Relaxed structures: F-43m GaSb(110) on Pm-3m Mg3NF3(100)

2 cells of GaSb(110) on 3 of Mg3NF3(100), with [1-10] along [010]; the film is strained by +2.6% and −3.2% in the plane and −0.3% along its normal. The learned potential PET-MAD placed the film on the substrate, for up to three pairs of terminations. DFT then relaxed up to 6 Å on each side of the interface, with the rest of the substrate held and the rest of the film rigid, and the same atoms of each slab alone.

The interface (45 F, 22 Ga, 45 Mg, 15 N and 22 Sb atoms), relaxed in r2SCAN+rVV10:
149
Lattice="4.1812 0 0 0 12.5437 0 0 0 57.6" pbc="T T F"
Mg 2.087 2.087 7.137
F 4.176 2.088 7.069
F 2.084 4.179 7.067
Mg 2.087 6.268 7.137
F 4.176 6.27 7.069
F 2.084 8.361 7.067
Mg 2.087 10.449 7.137
F 4.176 10.451 7.069
F 2.084 12.542 7.067
N 2.087 2.088 9.191
Mg 4.178 2.087 9.165
Mg 2.085 4.179 9.163
F 4.178 4.179 9.202
N 2.087 6.269 9.191
Mg 4.178 6.269 9.165
Mg 2.085 8.36 9.163
F 4.178 8.36 9.202
Mg 4.178 10.45 9.165
N 2.087 10.451 9.191
Mg 2.085 12.541 9.163
F 4.178 12.542 9.202
F 2.087 -0.001 11.283
Mg 2.089 2.089 11.281
F 4.179 2.089 11.282
F 2.087 4.18 11.283
Mg 2.089 6.271 11.281
F 4.179 6.271 11.282
F 2.087 8.361 11.283
Mg 2.089 10.452 11.281
F 4.179 10.452 11.282
F 0 0 13.378
Mg 2.091 0 13.378
Mg 0 2.091 13.378
N 2.091 2.091 13.378
F 0 4.181 13.378
Mg 2.091 4.181 13.378
Mg 0 6.272 13.378
N 2.091 6.272 13.378
F 0 8.362 13.378
Mg 2.091 8.362 13.378
Mg 0 10.453 13.378
N 2.091 10.453 13.378
F 2.091 0 15.468
F 0 2.091 15.468
Mg 2.091 2.091 15.468
F 2.091 4.181 15.468
F 0 6.272 15.468
Mg 2.091 6.272 15.468
F 2.091 8.362 15.468
F 0 10.453 15.468
Mg 2.091 10.453 15.468
F 0 0 17.559
Mg 2.091 0 17.559
Mg 0 2.091 17.559
N 2.091 2.091 17.559
F 0 4.181 17.559
Mg 2.091 4.181 17.559
Mg 0 6.272 17.559
N 2.091 6.272 17.559
F 0 8.362 17.559
Mg 2.091 8.362 17.559
Mg 0 10.453 17.559
N 2.091 10.453 17.559
F 2.091 0 19.649
F 0 2.091 19.649
Mg 2.091 2.091 19.649
F 2.091 4.181 19.649
F 0 6.272 19.649
Mg 2.091 6.272 19.649
F 2.091 8.362 19.649
F 0 10.453 19.649
Mg 2.091 10.453 19.649
Mg 0.001 2.091 21.745
N 2.091 2.075 21.733
F 0.001 4.18 21.72
Mg 2.092 4.182 21.742
N 2.092 6.286 21.741
Mg 2.092 0 21.75
Mg 0.001 6.272 21.757
F 0.001 8.388 21.767
Mg 2.092 8.364 21.762
Mg 0.001 10.458 21.75
N 2.092 10.456 21.767
F 0.001 12.524 21.75
F 0.002 2.052 23.79
Mg 2.092 2.088 23.822
F 2.092 4.182 23.786
F 0.002 6.273 23.808
Mg 2.092 6.257 23.842
F 2.093 8.45 23.889
Mg 2.092 10.46 23.863
F 2.092 12.46 23.915
F 0.002 10.533 23.975
F 0.003 8.445 25.648
N 2.093 2.103 25.854
F 0.002 4.209 25.881
Mg 2.093 4.17 25.898
N 2.093 6.242 25.912
Mg 2.093 0.094 26.029
Mg 0.002 2.128 25.969
Mg 0.003 6.267 26.012
Mg 2.093 8.269 25.996
Mg 0.003 10.451 26.051
F 0.003 12.499 26.12
N 2.093 10.484 26.26
Ga 2.094 10.13 28.311
Sb 0.003 8.518 28.673
Sb 4.18 2.688 28.822
Ga 2.089 4.026 29.488
Sb 2.093 11.938 30.574
Ga 0.002 0.99 30.861
Sb 2.091 5.96 31.146
Ga 0 7.524 31.066
Sb 0.002 2.573 33.031
Ga 2.09 10.629 32.952
Ga 2.093 4.18 33.121
Sb 0 9.056 33.15
Ga 0.001 1.124 35.218
Sb 2.091 5.803 35.218
Ga 0.001 7.396 35.218
Sb 2.091 12.075 35.218
Sb 0 2.667 37.371
Ga 2.092 4.26 37.371
Sb 0 8.939 37.371
Ga 2.092 10.531 37.371
Ga 0.001 1.124 39.524
Sb 2.091 5.803 39.524
Ga 0.001 7.396 39.524
Sb 2.091 12.075 39.524
Sb 0 2.667 41.676
Ga 2.092 4.26 41.677
Sb 0 8.939 41.676
Ga 2.092 10.531 41.677
Ga 0.001 1.124 43.829
Sb 2.091 5.803 43.829
Ga 0.001 7.396 43.829
Sb 2.091 12.075 43.829
Sb 0.003 2.644 46
Ga 2.094 4.246 45.965
Sb 0.003 8.915 46
Ga 2.094 10.517 45.965
Sb 2.092 5.82 48.098
Sb 2.092 12.092 48.098
Ga 0.004 1.157 48.23
Ga 0.004 7.429 48.23
Ga 2.088 3.799 49.751
Ga 2.088 10.07 49.751
Sb 4.178 2.472 50.553
Sb 4.178 8.744 50.553

The strained slab of F-43m GaSb(110) alone (22 Ga and 22 Sb atoms), relaxed in r2SCAN+rVV10:
44
Lattice="4.1812 0 0 0 12.5437 0 0 0 35.84" pbc="T T F"
Sb 4.177 2.467 6.889
Sb 4.178 8.739 6.888
Ga 2.086 3.795 7.686
Ga 2.087 10.067 7.684
Ga 4.179 1.155 9.218
Ga 4.179 7.427 9.217
Sb 2.088 5.823 9.337
Sb 2.088 12.094 9.336
Sb 4.178 2.641 11.439
Sb 4.179 8.913 11.438
Ga 2.088 4.242 11.479
Ga 2.088 10.514 11.479
Ga 4.18 1.118 13.615
Sb 2.088 5.797 13.615
Ga 4.18 7.39 13.615
Sb 2.088 12.069 13.615
Sb 4.179 2.661 15.767
Ga 2.089 4.254 15.767
Sb 4.179 8.933 15.767
Ga 2.089 10.526 15.767
Ga 4.18 1.118 17.92
Sb 2.088 5.797 17.92
Ga 4.18 7.39 17.92
Sb 2.088 12.069 17.92
Sb 4.179 2.661 20.073
Ga 2.089 4.254 20.073
Sb 4.179 8.933 20.073
Ga 2.089 10.526 20.073
Ga 4.18 1.118 22.225
Sb 2.088 5.797 22.225
Ga 4.18 7.39 22.225
Sb 2.088 12.069 22.225
Sb 0 2.638 24.396
Ga 2.091 4.24 24.361
Sb 0 8.91 24.396
Ga 2.091 10.512 24.361
Sb 2.089 5.815 26.494
Sb 2.089 12.087 26.494
Ga 0.001 1.152 26.626
Ga 0.001 7.423 26.626
Ga 2.085 3.793 28.148
Ga 2.085 10.065 28.148
Sb 4.175 2.466 28.949
Sb 4.175 8.738 28.949

The interface (45 F, 22 Ga, 45 Mg, 15 N and 22 Sb atoms), relaxed in r2SCAN+rVV10:
149
Lattice="4.1812 0 0 0 12.5437 0 0 0 57.6" pbc="T T F"
F 4.177 4.178 6.735
F 4.177 8.36 6.735
F 4.177 12.541 6.735
Mg 4.176 2.087 6.945
Mg 2.086 4.178 6.945
Mg 4.176 6.269 6.945
Mg 2.086 8.359 6.945
Mg 4.176 10.45 6.945
Mg 2.086 12.54 6.945
N 2.085 2.088 6.983
N 2.085 6.269 6.983
N 2.085 10.45 6.983
Mg 2.087 2.088 9.076
F 4.178 2.087 9.082
F 2.086 4.179 9.082
Mg 2.087 6.269 9.076
F 4.178 6.269 9.082
F 2.086 8.36 9.082
F 4.178 10.45 9.082
Mg 2.087 10.45 9.076
F 2.086 12.541 9.082
F 0 0 11.189
N 2.09 2.09 11.184
Mg 4.18 2.089 11.177
F 0 4.181 11.189
Mg 2.091 4.18 11.176
N 2.09 6.271 11.184
Mg 4.18 6.27 11.177
F 0 8.362 11.189
Mg 2.091 8.361 11.176
N 2.09 10.452 11.184
Mg 4.18 10.451 11.177
Mg 2.091 12.542 11.176
F 2.091 0 13.279
F 0 2.091 13.279
Mg 2.091 2.091 13.279
F 2.091 4.181 13.279
F 0 6.272 13.279
Mg 2.091 6.272 13.279
F 2.091 8.362 13.279
F 0 10.453 13.279
Mg 2.091 10.453 13.279
F 0 0 15.37
Mg 2.091 0 15.37
Mg 0 2.091 15.37
N 2.091 2.091 15.37
F 0 4.181 15.37
Mg 2.091 4.181 15.37
Mg 0 6.272 15.37
N 2.091 6.272 15.37
F 0 8.362 15.37
Mg 2.091 8.362 15.37
Mg 0 10.453 15.37
N 2.091 10.453 15.37
F 2.091 0 17.46
F 0 2.091 17.46
Mg 2.091 2.091 17.46
F 2.091 4.181 17.46
F 0 6.272 17.46
Mg 2.091 6.272 17.46
F 2.091 8.362 17.46
F 0 10.453 17.46
Mg 2.091 10.453 17.46
F 0 0 19.551
Mg 2.091 0 19.551
Mg 0 2.091 19.551
N 2.091 2.091 19.551
F 0 4.181 19.551
Mg 2.091 4.181 19.551
Mg 0 6.272 19.551
N 2.091 6.272 19.551
F 0 8.362 19.551
Mg 2.091 8.362 19.551
Mg 0 10.453 19.551
N 2.091 10.453 19.551
F 0.001 2.087 21.647
Mg 2.092 2.087 21.642
F 2.092 4.183 21.647
F 0.001 6.276 21.653
Mg 2.092 6.279 21.651
F 2.092 8.365 21.658
Mg 2.092 10.447 21.657
F 0.001 10.451 21.661
F 2.092 12.538 21.652
F 0.002 0.002 23.739
Mg 0.002 2.088 23.749
N 2.093 2.089 23.727
F 0.002 4.175 23.726
Mg 2.093 4.182 23.743
N 2.093 6.271 23.745
Mg 0.002 6.272 23.769
F 0.003 8.363 23.754
Mg 2.093 8.36 23.782
Mg 0.003 10.453 23.782
N 2.093 10.451 23.762
Mg 2.093 12.541 23.76
F 2.093 0.051 25.848
Mg 2.093 2.109 25.763
F 2.093 4.144 25.827
Mg 2.093 6.249 25.8
Mg 2.094 10.435 25.823
F 0.003 2.082 25.919
F 0.004 6.263 25.87
F 2.094 8.354 25.901
F 0.004 10.462 25.892
Sb 2.129 11.778 28.785
Sb 2.136 5.693 28.881
Ga 0.039 0.616 29.468
Ga 0.046 7.03 29.617
Ga 2.133 4.24 31.11
Sb 0.042 2.627 31.171
Ga 2.135 10.597 31.178
Sb 0.044 9.008 31.295
Sb 2.136 5.747 33.328
Ga 0.045 1.12 33.373
Ga 0.045 7.356 33.383
Sb 2.136 12.077 33.372
Sb 0.044 2.654 35.518
Ga 2.136 4.247 35.518
Sb 0.044 8.926 35.518
Ga 2.136 10.519 35.518
Ga 0.045 1.111 37.671
Sb 2.135 5.79 37.671
Ga 0.045 7.383 37.671
Sb 2.135 12.062 37.671
Sb 0.044 2.654 39.823
Ga 2.136 4.247 39.823
Sb 0.044 8.926 39.823
Ga 2.136 10.519 39.823
Ga 0.045 1.111 41.976
Sb 2.135 5.79 41.976
Ga 0.045 7.383 41.976
Sb 2.135 12.062 41.976
Sb 0.044 2.654 44.129
Ga 2.136 4.247 44.129
Sb 0.044 8.926 44.129
Ga 2.136 10.519 44.129
Ga 0.047 1.097 46.265
Sb 2.137 5.767 46.299
Ga 0.047 7.369 46.265
Sb 2.137 12.039 46.299
Sb 0.045 2.672 48.398
Sb 0.045 8.944 48.398
Ga 2.139 4.28 48.53
Ga 2.139 10.552 48.53
Ga 0.041 0.65 50.051
Ga 0.041 6.922 50.051
Sb 2.132 5.595 50.853
Sb 2.132 11.867 50.853
